Relaxed structures from a DFT study of the reaction O-H* + O-Mg(C5H5)* → (O)2Mg* + CpH (later ligand exchange; following O-H* + MgCp2 → O-Mg(C5H5)* + CpH; the grafted Mg is bonded to one O and one OH of the surface) on amorphous SiO2 with 4.1 OH per nm²

They can include metastable forms and reference structures, such as a clean host or a free molecule. Learned potentials proposed many of the starting structures, and made any amorphous part.

A slab (C5H16MgO60Si29), relaxed in r2SCAN+rVV10 with the first 34 atoms held:
111
Lattice="12.0481 0 0 -0.1842 12.0409 0 0 0 25" pbc="T T F"
H 6.495 8.504 6
H 1.397 2.37 6.221
H 5.891 4.253 6.189
H 11.44 11.547 6.235
O 0.269 11.591 6.618
O 0.771 2.226 6.933
O 8.161 3.645 7.092
H 10.633 4.226 7.212
Si 6.606 3.958 7.436
Si 6.571 8.685 7.449
Si 0.771 0.764 7.654
O 7.192 10.182 7.744
H 2.94 4.14 7.884
Si 9.444 3.98 8.027
O 5.941 2.668 8.148
O 7.549 7.546 8.092
O 5.076 8.57 8.086
O 2.237 0.405 8.21
O 6.488 5.182 8.481
O 9.145 0.083 8.704
O 11.695 0.874 8.784
O 9.067 5.368 8.81
O 3.884 10.753 8.875
O 9.703 2.679 8.951
Si 7.654 6.183 8.968
Si 7.948 10.878 9.001
Si 3.326 0.06 9.347
Si 10.2 1.178 9.301
Si 4.285 9.267 9.312
O 8.806 9.659 9.647
O 2.968 8.441 9.835
O 6.863 11.426 10.101
O 5.329 9.28 10.562
O 2.308 11.819 10.685
Si 3.024 4.28 9.32
O 3.043 5.878 9.434
O 4.471 1.16 9.656
Si 5.365 2.507 9.664
O 4.388 3.739 9.997
O 1.809 3.55 10.106
Si 2.853 7.008 10.537
O 7.348 6.411 10.55
O 6.536 2.603 10.787
O 10.344 1.1 10.904
O 1.384 6.77 11.181
Si 9.175 9.496 11.226
O 11.74 3.27 11.523
O 10.637 10.062 11.535
Si 1.309 3.293 11.63
O 4.126 7.019 11.56
O 9.033 3.196 11.726
O 9.017 7.976 11.717
Si 7.08 11.502 11.709
Si 10.444 2.386 11.895
Si 4.966 8.384 11.907
Si 7.612 2.439 11.989
Si 7.693 7.079 11.98
Si 1.989 0.27 12.138
O 7.96 0.863 12.065
O 8.116 10.342 12.106
O 1.957 1.907 12.208
O 0.303 11.81 12.39
O 1.745 4.575 12.548
O 6.398 7.936 12.509
Si 1.171 6.103 12.645
O 5.809 11.365 12.703
O 3.992 9.229 12.873
Si 11.359 10.638 12.861
O 8.054 6.074 13.198
O 11.721 6.039 13.26
O 2.726 11.579 13.257
O 10.668 1.904 13.408
H 4.383 5.295 13.406
O 7.114 2.823 13.475
O 0.113 9.368 13.455
O 1.896 7.211 13.601
O 10.295 11.321 13.902
Si 3.336 10.241 13.957
Si 1.084 8.427 14.349
H 3.635 2.918 14.411
C 4.171 5.084 14.443
Si 5.884 11.367 14.358
Si 10.261 0.793 14.506
Si 8.427 6.449 14.746
H 7.999 10.687 14.703
O 6.163 0.83 14.89
O 8.718 1.091 14.898
Si 7.327 1.967 14.889
Si 11.512 6.176 14.893
H 7.528 8.618 14.892
O 2.245 9.438 14.861
O 7.092 10.406 14.873
O 4.527 10.714 14.928
C 3.767 3.831 14.973
O 9.936 6.052 15.136
O 8.241 7.993 15.093
H 4.467 7.066 15.426
O 0.103 7.62 15.37
C 4.213 6.018 15.508
O 0.157 4.952 15.692
O 7.523 5.48 15.731
O 11.242 0.878 15.786
Mg 5.823 4.385 15.88
H 7.95 4.607 15.917
H 1.104 4.966 15.871
O 7.146 2.996 16.069
H 11.321 1.721 16.238
C 3.567 3.988 16.368
C 3.849 5.343 16.702
H 3.267 3.211 17.056
H 3.772 5.786 17.684

A slab (C5H16MgO60Si29), relaxed in r2SCAN+rVV10 with the first 34 atoms held:
111
Lattice="12.0481 0 0 -0.1842 12.0409 0 0 0 25" pbc="T T F"
H 6.495 8.504 6
H 1.397 2.37 6.221
H 5.891 4.253 6.189
H 11.44 11.547 6.236
O 0.269 11.591 6.618
O 0.771 2.226 6.933
O 8.161 3.645 7.092
H 10.633 4.226 7.212
Si 6.606 3.958 7.436
Si 6.571 8.685 7.449
Si 0.771 0.764 7.654
O 7.192 10.182 7.744
H 2.94 4.14 7.884
Si 9.444 3.98 8.027
O 5.941 2.668 8.148
O 7.549 7.546 8.092
O 5.076 8.57 8.086
O 2.237 0.405 8.21
O 6.488 5.182 8.481
O 9.145 0.083 8.704
O 11.695 0.874 8.784
O 9.067 5.368 8.81
O 3.884 10.753 8.875
O 9.703 2.679 8.951
Si 7.654 6.183 8.968
Si 7.948 10.878 9.001
Si 3.326 0.06 9.347
Si 10.2 1.178 9.301
Si 4.285 9.267 9.312
O 8.806 9.659 9.647
O 2.968 8.441 9.835
O 6.863 11.426 10.101
O 5.329 9.28 10.562
O 2.308 11.819 10.685
Si 3.008 4.294 9.33
O 3.002 5.89 9.466
O 4.471 1.165 9.662
Si 5.364 2.518 9.669
O 4.378 3.748 9.986
O 1.799 3.588 10.151
O 7.335 6.427 10.538
Si 2.842 7.022 10.575
O 6.525 2.642 10.807
O 10.358 1.096 10.9
Si 9.197 9.487 11.216
O 1.397 6.794 11.28
O 10.685 10.012 11.48
O 11.735 3.268 11.57
O 4.127 7.031 11.582
Si 1.303 3.308 11.671
O 9.012 7.975 11.73
Si 7.109 11.501 11.708
O 9.05 3.191 11.762
Si 10.45 2.359 11.918
Si 4.964 8.399 11.909
O 7.976 0.874 11.995
Si 7.617 2.443 11.995
Si 7.672 7.09 11.967
Si 2.013 0.289 12.137
O 8.175 10.367 12.104
O 1.968 1.921 12.219
O 0.332 11.803 12.351
O 6.407 7.986 12.492
O 1.702 4.575 12.637
Si 1.155 6.112 12.738
O 5.872 11.365 12.749
Si 11.452 10.571 12.784
O 3.986 9.257 12.862
O 7.968 6.058 13.167
O 11.69 6.127 13.335
O 0.275 9.312 13.295
O 2.755 11.617 13.264
O 10.69 1.813 13.41
O 7.154 2.749 13.514
O 1.941 7.151 13.728
O 10.422 11.187 13.889
Si 3.361 10.276 13.955
Si 1.15 8.449 14.353
Si 5.929 11.341 14.402
Si 10.306 0.65 14.463
O 8.721 0.809 14.736
Si 8.177 6.35 14.761
H 8.007 10.692 14.823
Si 7.447 1.848 14.864
Si 11.298 6.455 14.906
O 2.278 9.481 14.876
O 7.115 10.332 14.909
O 4.555 10.705 14.94
O 6.218 0.789 14.988
O 9.727 6.74 14.984
H 7.203 8.557 15.025
O 7.215 7.614 15.289
H 3.303 5.945 15.417
O 0.089 7.787 15.388
O 7.552 5.26 15.724
O 11.192 0.777 15.807
O 11.685 5.198 15.852
H 7.622 3.765 15.997
O 7.62 2.768 16.141
H 11.094 1.574 16.333
H 0.408 5.291 16.416
C 3.809 6.087 16.362
Mg 6.105 6.329 16.453
H 3.83 8.312 16.586
H 4.271 4 17.011
C 4.096 7.338 16.971
C 4.317 5.062 17.203
C 4.789 7.084 18.182
C 4.923 5.676 18.325
H 5.12 7.83 18.89
H 5.39 5.163 19.153

A slab (C5H16MgO60Si29), relaxed in r2SCAN+rVV10 with the first 34 atoms held:
111
Lattice="12.0481 0 0 -0.1842 12.0409 0 0 0 25" pbc="T T F"
H 6.495 8.504 6
H 1.397 2.37 6.221
H 5.891 4.253 6.189
H 11.44 11.547 6.236
O 0.269 11.59 6.618
O 0.771 2.226 6.933
O 8.161 3.645 7.092
H 10.634 4.226 7.212
Si 6.606 3.958 7.436
Si 6.571 8.685 7.449
Si 0.771 0.764 7.654
O 7.192 10.182 7.744
H 2.94 4.14 7.884
Si 9.444 3.98 8.027
O 5.941 2.668 8.148
O 7.549 7.546 8.092
O 5.076 8.57 8.086
O 2.237 0.405 8.21
O 6.488 5.182 8.481
O 9.145 0.083 8.704
O 11.695 0.874 8.784
O 9.067 5.368 8.81
O 3.884 10.753 8.875
O 9.703 2.679 8.951
Si 7.654 6.183 8.968
Si 7.948 10.878 9
Si 3.326 0.06 9.346
Si 10.2 1.178 9.301
Si 4.285 9.267 9.312
O 8.806 9.659 9.647
O 2.968 8.441 9.835
O 6.863 11.426 10.101
O 5.329 9.28 10.562
O 2.308 11.819 10.685
Si 3.013 4.291 9.328
O 3.006 5.888 9.453
O 4.469 1.166 9.66
Si 5.364 2.516 9.668
O 4.384 3.749 9.989
O 1.808 3.576 10.146
O 7.343 6.414 10.546
Si 2.842 7.017 10.564
O 6.528 2.623 10.806
O 10.349 1.093 10.903
Si 9.199 9.486 11.217
O 1.395 6.781 11.261
O 10.682 10.014 11.507
O 11.736 3.267 11.552
O 4.129 7.02 11.569
O 9.042 3.186 11.75
Si 1.304 3.304 11.665
O 9.01 7.974 11.726
Si 7.102 11.494 11.704
Si 10.447 2.366 11.91
Si 4.955 8.396 11.904
O 7.956 0.865 12.048
Si 7.611 2.44 12.003
Si 7.667 7.095 11.971
Si 2.014 0.278 12.144
O 8.174 10.366 12.1
O 1.96 1.913 12.221
O 0.337 11.787 12.386
O 6.399 7.988 12.482
O 1.708 4.573 12.623
Si 1.175 6.116 12.731
O 5.845 11.32 12.706
O 3.961 9.245 12.845
Si 11.42 10.585 12.827
O 7.966 6.102 13.211
O 2.77 11.616 13.268
O 10.687 1.846 13.41
O 11.719 6.113 13.353
O 0.198 9.321 13.397
O 7.149 2.79 13.511
H 4.43 5.346 13.732
O 1.953 7.187 13.686
O 10.358 11.242 13.887
Si 3.366 10.263 13.955
Si 1.155 8.444 14.374
Si 5.932 11.325 14.356
Si 10.293 0.708 14.486
H 3.799 2.866 14.559
H 8.056 10.723 14.697
O 8.737 0.954 14.843
C 4.273 5.04 14.756
Si 8.195 6.547 14.771
O 6.185 0.787 14.889
Si 7.381 1.887 14.894
Si 11.317 6.441 14.919
O 2.28 9.486 14.88
O 7.168 10.388 14.864
O 4.582 10.667 14.925
O 9.767 6.82 14.983
H 7.261 8.668 15.026
C 3.931 3.733 15.191
O 7.269 7.73 15.29
O 0.164 7.717 15.435
O 7.729 5.315 15.75
O 11.241 0.796 15.791
H 8.225 4.473 15.785
O 11.55 5.144 15.863
C 4.351 5.877 15.896
H 4.6 6.928 15.896
O 7.306 2.855 16.126
Mg 6.015 4.277 16.087
H 0.402 4.927 16.118
H 11.16 1.562 16.361
C 3.807 3.757 16.602
C 4.072 5.085 17.042
H 3.569 2.913 17.232
H 4.03 5.439 18.062

A slab (C5H16MgO60Si29), relaxed in r2SCAN+rVV10 with the first 34 atoms held:
111
Lattice="12.0481 0 0 -0.1842 12.0409 0 0 0 25" pbc="T T F"
H 6.495 8.504 6
H 1.397 2.37 6.221
H 5.891 4.253 6.189
H 11.44 11.547 6.235
O 0.269 11.591 6.618
O 0.771 2.226 6.933
O 8.161 3.645 7.092
H 10.633 4.226 7.212
Si 6.606 3.958 7.436
Si 6.571 8.685 7.449
Si 0.771 0.764 7.654
O 7.192 10.182 7.744
H 2.94 4.14 7.884
Si 9.444 3.98 8.027
O 5.941 2.668 8.148
O 7.549 7.546 8.092
O 5.076 8.57 8.086
O 2.237 0.405 8.21
O 6.488 5.182 8.481
O 9.145 0.083 8.704
O 11.695 0.874 8.784
O 9.067 5.368 8.81
O 3.884 10.753 8.875
O 9.703 2.679 8.951
Si 7.654 6.183 8.968
Si 7.948 10.878 9.001
Si 3.326 0.06 9.347
Si 10.2 1.178 9.301
Si 4.285 9.267 9.312
O 8.806 9.659 9.647
O 2.968 8.441 9.835
O 6.863 11.426 10.101
O 5.329 9.28 10.562
O 2.308 11.819 10.685
Si 3.013 4.29 9.328
O 3.007 5.887 9.454
O 4.469 1.165 9.659
Si 5.364 2.515 9.668
O 4.384 3.749 9.99
O 1.807 3.574 10.143
O 7.344 6.415 10.546
Si 2.842 7.017 10.564
O 6.527 2.621 10.806
O 10.346 1.092 10.903
Si 9.199 9.488 11.217
O 1.393 6.784 11.257
O 11.735 3.264 11.549
O 10.68 10.02 11.507
O 4.129 7.021 11.57
O 9.04 3.186 11.747
Si 1.303 3.303 11.662
O 9.012 7.975 11.727
Si 7.1 11.492 11.704
Si 10.446 2.367 11.908
Si 4.955 8.396 11.904
Si 7.61 2.439 12.003
Si 7.669 7.095 11.972
Si 2.014 0.279 12.144
O 7.953 0.864 12.052
O 8.172 10.365 12.1
O 1.963 1.914 12.221
O 0.335 11.793 12.385
O 6.4 7.987 12.483
O 1.705 4.574 12.617
Si 1.171 6.116 12.725
O 5.841 11.316 12.704
O 3.96 9.244 12.846
Si 11.419 10.59 12.827
O 7.971 6.101 13.209
O 11.714 6.113 13.343
O 2.767 11.614 13.269
O 10.683 1.851 13.41
O 0.199 9.325 13.392
O 7.151 2.791 13.512
O 1.947 7.184 13.685
H 4.406 5.51 13.815
O 10.359 11.246 13.89
Si 3.363 10.261 13.955
Si 1.15 8.444 14.371
Si 5.928 11.322 14.355
Si 10.295 0.713 14.487
H 3.758 2.983 14.468
H 8.051 10.74 14.726
O 8.738 0.956 14.849
C 4.25 5.133 14.817
Si 8.195 6.53 14.774
O 6.184 0.784 14.885
Si 7.379 1.885 14.892
Si 11.328 6.422 14.918
O 2.276 9.482 14.879
O 7.165 10.387 14.864
O 4.578 10.666 14.925
O 9.771 6.759 15.008
H 7.276 8.663 15.017
C 3.899 3.801 15.16
O 7.29 7.729 15.293
O 0.151 7.718 15.427
O 7.697 5.302 15.742
O 11.248 0.806 15.789
H 8.182 4.453 15.782
O 11.613 5.127 15.85
C 4.336 5.889 16.013
O 7.291 2.851 16.126
Mg 5.987 4.265 16.093
H 0.476 4.928 16.083
H 4.595 6.935 16.084
H 11.191 1.591 16.337
C 3.773 3.73 16.569
H 3.524 2.846 17.139
C 4.05 5.021 17.1
H 4.017 5.301 18.144

A slab (H10MgO60Si29), relaxed in r2SCAN+rVV10 with the first 34 atoms held:
100
Lattice="12.0481 0 0 -0.1842 12.0409 0 0 0 25" pbc="T T F"
H 6.495 8.504 6
H 1.397 2.37 6.221
H 5.891 4.253 6.189
H 11.44 11.547 6.235
O 0.269 11.591 6.618
O 0.771 2.226 6.933
O 8.161 3.645 7.092
H 10.633 4.226 7.212
Si 6.606 3.958 7.436
Si 6.571 8.685 7.449
Si 0.771 0.764 7.654
O 7.192 10.182 7.744
H 2.94 4.14 7.884
Si 9.444 3.98 8.027
O 5.941 2.668 8.148
O 7.549 7.546 8.092
O 5.076 8.57 8.086
O 2.237 0.405 8.21
O 6.488 5.182 8.481
O 9.145 0.083 8.704
O 11.695 0.874 8.784
O 9.067 5.368 8.81
O 3.884 10.753 8.875
O 9.703 2.679 8.951
Si 7.654 6.183 8.968
Si 7.948 10.878 9.001
Si 3.326 0.06 9.347
Si 10.2 1.178 9.301
Si 4.285 9.267 9.312
O 8.806 9.659 9.647
O 2.968 8.441 9.835
O 6.863 11.426 10.101
O 5.329 9.28 10.562
O 2.308 11.819 10.685
Si 3.007 4.304 9.329
O 3.007 5.899 9.454
O 4.47 1.167 9.66
Si 5.351 2.521 9.657
O 4.379 3.755 9.986
O 1.805 3.599 10.156
O 7.342 6.361 10.564
Si 2.835 7.022 10.573
O 6.528 2.645 10.785
O 10.338 1.082 10.902
Si 9.191 9.465 11.223
O 1.396 6.783 11.275
O 10.684 9.959 11.519
O 11.741 3.26 11.552
O 4.118 7.03 11.579
O 9.065 3.195 11.701
Si 1.308 3.32 11.677
O 8.973 7.948 11.71
Si 7.101 11.486 11.705
Si 10.462 2.356 11.901
Si 7.638 2.45 11.938
Si 4.94 8.407 11.907
Si 7.638 7.072 11.99
Si 1.999 0.287 12.135
O 7.925 0.879 12.057
O 8.182 10.373 12.1
O 1.958 1.921 12.216
O 0.317 11.796 12.331
O 6.384 7.99 12.459
O 1.69 4.583 12.647
O 5.837 11.328 12.698
Si 1.177 6.137 12.76
O 3.967 9.277 12.848
Si 11.46 10.553 12.808
O 7.894 6.147 13.326
O 0.317 9.33 13.339
O 2.74 11.628 13.267
O 10.649 1.843 13.408
O 11.723 6.191 13.358
O 7.24 2.876 13.474
O 2.008 7.178 13.703
O 10.428 11.213 13.89
Si 3.365 10.293 13.957
Si 5.895 11.405 14.345
Si 1.224 8.455 14.376
Si 10.326 0.667 14.471
O 9.806 7.569 14.568
O 8.733 0.83 14.78
O 6.15 0.898 14.806
Mg 7.516 4.443 14.786
Si 11.169 6.721 14.827
Si 8.314 6.976 14.819
Si 7.447 1.847 14.876
O 2.326 9.499 14.908
O 7.158 10.577 14.933
O 4.563 10.748 14.922
H 7.247 9.007 15.033
H 7.986 11.074 14.975
O 7.193 8.039 15.159
O 0.215 7.779 15.434
O 11.23 0.809 15.792
O 10.959 5.464 15.802
O 8.316 5.759 15.819
O 7.521 2.951 15.963
H 10.026 5.386 16.105
H 11.178 1.607 16.323

A slab (H10MgO60Si29), relaxed in r2SCAN+rVV10 with the first 34 atoms held:
100
Lattice="12.0481 0 0 -0.1842 12.0409 0 0 0 25" pbc="T T F"
H 6.495 8.504 6
H 1.397 2.37 6.221
H 5.891 4.253 6.189
H 11.44 11.547 6.235
O 0.269 11.591 6.618
O 0.771 2.226 6.933
O 8.161 3.645 7.092
H 10.633 4.226 7.212
Si 6.606 3.958 7.436
Si 6.571 8.685 7.449
Si 0.771 0.764 7.654
O 7.192 10.182 7.744
H 2.94 4.14 7.884
Si 9.444 3.98 8.027
O 5.941 2.668 8.148
O 7.549 7.546 8.092
O 5.076 8.57 8.086
O 2.237 0.405 8.21
O 6.488 5.182 8.481
O 9.145 0.083 8.704
O 11.695 0.874 8.784
O 9.067 5.368 8.81
O 3.884 10.753 8.875
O 9.703 2.679 8.951
Si 7.654 6.183 8.968
Si 7.948 10.878 9.001
Si 3.326 0.06 9.347
Si 10.2 1.178 9.301
Si 4.285 9.267 9.312
O 8.806 9.659 9.647
O 2.968 8.441 9.835
O 6.863 11.426 10.101
O 5.329 9.28 10.562
O 2.308 11.819 10.685
Si 2.999 4.293 9.327
O 3.004 5.887 9.476
O 4.468 1.166 9.661
Si 5.354 2.522 9.664
O 4.365 3.746 9.982
O 1.79 3.565 10.137
O 7.277 6.479 10.503
Si 2.866 7.025 10.581
O 6.498 2.665 10.811
O 10.409 1.137 10.898
Si 9.165 9.466 11.228
O 1.438 6.785 11.312
O 10.657 9.958 11.546
O 11.741 3.328 11.606
O 4.137 7.056 11.597
O 9.031 3.21 11.706
Si 1.312 3.298 11.663
O 8.98 7.956 11.734
Si 7.11 11.53 11.713
O 8.029 0.895 11.865
Si 10.442 2.422 11.891
Si 4.978 8.42 11.933
Si 7.614 2.443 11.963
Si 7.633 7.075 11.956
Si 1.988 0.259 12.13
O 8.16 10.374 12.123
O 1.913 1.887 12.223
O 0.32 11.725 12.304
O 6.412 7.996 12.521
O 1.799 4.533 12.626
Si 1.262 6.068 12.758
Si 11.51 10.473 12.804
O 5.913 11.487 12.809
O 4.033 9.299 12.904
O 7.891 5.92 13.013
O 11.802 6.045 13.341
O 0.314 9.208 13.317
O 2.688 11.588 13.28
O 10.694 1.797 13.381
O 7.153 2.66 13.499
O 2.041 7.091 13.765
Si 3.356 10.287 13.996
O 10.602 11.133 14.013
O 9.731 4.405 14.167
Si 10.248 0.578 14.328
Si 8.692 5.586 14.379
Si 1.203 8.354 14.386
H 7.783 10.156 14.449
O 8.662 0.57 14.454
Si 5.927 11.387 14.476
Si 7.566 1.774 14.837
Si 11.224 6.396 14.827
O 9.688 6.871 14.775
O 2.29 9.437 14.907
O 6.982 10.268 14.967
O 4.482 10.864 14.975
O 6.283 0.821 15.144
O 0.134 7.632 15.397
Mg 10.069 3.264 15.588
O 7.661 5.383 15.614
O 10.866 1.255 15.751
H 7.549 4.448 15.861
O 11.467 5.13 15.935
O 8.239 2.665 15.959
H 10.684 0.762 16.558
H 0.071 5.358 16.607

A slab (H10MgO60Si29), relaxed in r2SCAN+rVV10 with the first 34 atoms held:
100
Lattice="12.0481 0 0 -0.1842 12.0409 0 0 0 25" pbc="T T F"
H 6.495 8.504 6
H 1.397 2.37 6.221
H 5.891 4.253 6.189
H 11.44 11.547 6.235
O 0.269 11.591 6.618
O 0.771 2.226 6.933
O 8.161 3.645 7.092
H 10.633 4.226 7.212
Si 6.606 3.958 7.436
Si 6.571 8.685 7.449
Si 0.771 0.764 7.654
O 7.192 10.182 7.744
H 2.94 4.14 7.884
Si 9.444 3.98 8.027
O 5.941 2.668 8.148
O 7.549 7.546 8.092
O 5.076 8.57 8.086
O 2.237 0.405 8.21
O 6.488 5.182 8.481
O 9.145 0.083 8.704
O 11.695 0.874 8.784
O 9.067 5.368 8.81
O 3.884 10.753 8.875
O 9.703 2.679 8.951
Si 7.654 6.183 8.968
Si 7.948 10.878 9.001
Si 3.326 0.06 9.347
Si 10.2 1.178 9.301
Si 4.285 9.267 9.312
O 8.806 9.659 9.647
O 2.968 8.441 9.835
O 6.863 11.426 10.101
O 5.329 9.28 10.562
O 2.308 11.819 10.685
Si 3.004 4.291 9.328
O 2.99 5.885 9.483
O 4.466 1.168 9.662
Si 5.358 2.523 9.666
O 4.374 3.753 9.982
O 1.802 3.551 10.134
O 7.277 6.477 10.503
Si 2.855 7.027 10.586
O 6.506 2.656 10.809
O 10.396 1.127 10.892
Si 9.151 9.472 11.236
O 1.427 6.788 11.323
O 11.739 3.329 11.576
O 4.13 7.054 11.597
O 10.627 9.987 11.59
O 9.034 3.203 11.718
Si 1.309 3.295 11.657
O 8.978 7.959 11.733
Si 7.094 11.532 11.713
O 8.016 0.891 11.902
Si 10.448 2.414 11.881
Si 4.979 8.413 11.932
Si 7.613 2.446 11.977
Si 7.638 7.066 11.956
Si 1.989 0.257 12.13
O 8.13 10.365 12.127
O 1.907 1.885 12.228
O 0.325 11.72 12.315
O 6.409 7.977 12.523
O 1.795 4.531 12.621
Si 1.254 6.064 12.769
Si 11.49 10.498 12.843
O 5.885 11.486 12.796
O 4.033 9.293 12.904
O 7.92 5.904 13
O 10.739 1.772 13.34
O 2.693 11.589 13.282
O 11.806 6.013 13.383
O 0.281 9.219 13.351
O 7.134 2.695 13.503
O 2.029 7.102 13.767
Si 3.359 10.284 13.993
O 10.619 11.185 14.069
O 9.698 4.368 14.249
Si 10.262 0.638 14.366
Si 8.687 5.584 14.391
Si 1.192 8.362 14.396
H 7.785 10.176 14.405
O 8.686 0.683 14.516
Si 5.919 11.4 14.463
O 9.691 6.867 14.771
Si 7.524 1.827 14.86
Si 11.225 6.398 14.861
O 2.287 9.443 14.906
O 7.006 10.313 14.949
O 4.486 10.855 14.975
O 6.257 0.838 15.116
O 0.137 7.635 15.418
O 7.631 5.445 15.616
O 10.83 1.335 15.806
Mg 9.94 3.312 15.762
H 7.455 4.519 15.859
O 8.101 2.732 16.022
O 11.434 5.163 16.008
H 11.731 1.125 16.068
H 0.018 5.419 16.689

A slab (H10MgO60Si29), relaxed in r2SCAN+rVV10 with the first 34 atoms held:
100
Lattice="12.0481 0 0 -0.1842 12.0409 0 0 0 25" pbc="T T F"
H 6.495 8.504 6
H 1.397 2.37 6.221
H 5.891 4.253 6.189
H 11.44 11.547 6.236
O 0.269 11.59 6.618
O 0.771 2.226 6.933
O 8.161 3.645 7.092
H 10.634 4.226 7.212
Si 6.606 3.958 7.436
Si 6.571 8.685 7.449
Si 0.771 0.764 7.654
O 7.192 10.182 7.744
H 2.94 4.14 7.884
Si 9.444 3.98 8.027
O 5.941 2.668 8.148
O 7.549 7.546 8.092
O 5.076 8.57 8.086
O 2.237 0.405 8.21
O 6.488 5.182 8.481
O 9.145 0.083 8.704
O 11.695 0.874 8.784
O 9.067 5.368 8.81
O 3.884 10.753 8.875
O 9.703 2.679 8.951
Si 7.654 6.183 8.968
Si 7.948 10.878 9
Si 3.326 0.06 9.346
Si 10.2 1.178 9.301
Si 4.285 9.267 9.312
O 8.806 9.659 9.647
O 2.968 8.441 9.835
O 6.863 11.426 10.101
O 5.329 9.28 10.562
O 2.308 11.819 10.685
Si 3.003 4.287 9.325
O 2.995 5.883 9.45
O 4.471 1.166 9.662
Si 5.353 2.521 9.661
O 4.376 3.751 9.989
O 1.803 3.548 10.13
O 7.33 6.384 10.546
Si 2.851 7.015 10.562
O 6.518 2.647 10.801
O 10.324 1.087 10.906
Si 9.201 9.487 11.214
O 1.408 6.778 11.263
O 10.678 10.026 11.506
O 11.751 3.24 11.566
O 4.145 7.011 11.556
O 9.033 7.954 11.628
O 9.043 3.187 11.728
Si 1.322 3.279 11.659
Si 7.088 11.481 11.713
Si 10.448 2.361 11.909
Si 4.981 8.378 11.907
Si 7.61 2.461 11.978
Si 7.715 7.075 11.956
Si 2.002 0.258 12.143
O 7.883 0.882 12.1
O 8.174 10.369 12.096
O 1.977 1.894 12.224
O 0.315 11.796 12.371
O 6.424 7.945 12.483
O 1.761 4.55 12.595
Si 1.188 6.078 12.715
O 5.832 11.28 12.716
Si 11.417 10.579 12.829
O 3.991 9.206 12.877
O 8.101 6.087 13.181
O 11.725 6.028 13.305
O 2.734 11.558 13.255
O 10.63 1.857 13.421
O 0.215 9.315 13.369
O 7.172 2.894 13.51
O 1.935 7.142 13.705
O 10.383 11.244 13.903
Si 3.339 10.221 13.961
Si 1.116 8.407 14.367
Si 5.875 11.352 14.366
Si 10.295 0.697 14.491
O 8.652 8.389 14.51
H 7.927 9.029 14.628
Si 8.419 6.812 14.699
O 6.143 0.85 14.824
O 8.714 0.896 14.845
Si 7.395 1.867 14.896
Si 11.437 6.252 14.915
O 2.259 9.43 14.884
O 4.523 10.707 14.933
Mg 7.05 4.498 14.971
O 7.117 10.501 14.977
O 9.864 6.203 15.149
H 7.913 11.028 15.119
O 0.078 7.678 15.385
O 7.252 6.237 15.587
O 0.113 5.026 15.7
O 11.223 0.833 15.802
O 7.357 2.959 16.012
H 11.23 1.668 16.273
H 0.524 5.226 16.543

A slab (H10MgO60Si29), relaxed in r2SCAN+rVV10 with the first 34 atoms held:
100
Lattice="12.0481 0 0 -0.1842 12.0409 0 0 0 25" pbc="T T F"
H 6.495 8.504 6
H 1.397 2.37 6.221
H 5.891 4.253 6.189
H 11.44 11.547 6.236
O 0.269 11.59 6.618
O 0.771 2.226 6.933
O 8.161 3.645 7.092
H 10.634 4.226 7.212
Si 6.606 3.958 7.436
Si 6.571 8.685 7.449
Si 0.771 0.764 7.654
O 7.192 10.182 7.744
H 2.94 4.14 7.884
Si 9.444 3.98 8.027
O 5.941 2.668 8.148
O 7.549 7.546 8.092
O 5.076 8.57 8.086
O 2.237 0.405 8.21
O 6.488 5.182 8.481
O 9.145 0.083 8.704
O 11.695 0.874 8.784
O 9.067 5.368 8.81
O 3.884 10.753 8.875
O 9.703 2.679 8.951
Si 7.654 6.183 8.968
Si 7.948 10.878 9
Si 3.326 0.06 9.346
Si 10.2 1.178 9.301
Si 4.285 9.267 9.312
O 8.806 9.659 9.647
O 2.968 8.441 9.835
O 6.863 11.426 10.101
O 5.329 9.28 10.562
O 2.308 11.819 10.685
Si 3.003 4.288 9.325
O 2.997 5.883 9.45
O 4.471 1.165 9.661
Si 5.354 2.521 9.66
O 4.376 3.751 9.989
O 1.803 3.55 10.131
O 7.33 6.383 10.546
Si 2.851 7.015 10.562
O 6.519 2.647 10.8
O 10.325 1.088 10.906
Si 9.201 9.486 11.214
O 1.407 6.777 11.262
O 10.678 10.024 11.506
O 11.751 3.242 11.565
O 4.144 7.012 11.557
O 9.032 7.953 11.628
O 9.044 3.188 11.727
Si 1.323 3.28 11.659
Si 7.089 11.481 11.713
Si 10.449 2.362 11.908
Si 4.981 8.378 11.907
Si 7.611 2.461 11.976
Si 7.714 7.074 11.957
Si 2.002 0.258 12.143
O 7.885 0.882 12.099
O 8.174 10.369 12.096
O 1.976 1.894 12.224
O 0.315 11.795 12.371
O 6.424 7.945 12.482
O 1.761 4.55 12.596
Si 1.189 6.079 12.716
O 5.833 11.282 12.718
Si 11.417 10.578 12.829
O 3.993 9.207 12.878
O 8.099 6.086 13.182
O 11.726 6.029 13.307
O 2.734 11.559 13.255
O 10.632 1.858 13.42
O 0.214 9.315 13.371
O 7.172 2.895 13.506
O 1.937 7.143 13.704
O 10.383 11.246 13.903
Si 3.34 10.222 13.962
Si 1.117 8.407 14.367
Si 5.875 11.355 14.368
Si 10.296 0.698 14.491
O 8.644 8.394 14.504
H 7.919 9.034 14.627
Si 8.416 6.817 14.699
O 6.144 0.854 14.824
O 8.714 0.898 14.844
Si 7.396 1.871 14.894
Si 11.436 6.253 14.916
O 2.26 9.431 14.884
O 4.523 10.71 14.934
Mg 7.057 4.502 14.963
O 7.116 10.504 14.98
O 9.863 6.211 15.148
H 7.913 11.031 15.123
O 0.082 7.676 15.387
O 7.251 6.24 15.588
O 0.103 5.024 15.705
O 11.224 0.833 15.8
O 7.361 2.965 16.007
H 11.236 1.669 16.272
H 0.531 5.225 16.538
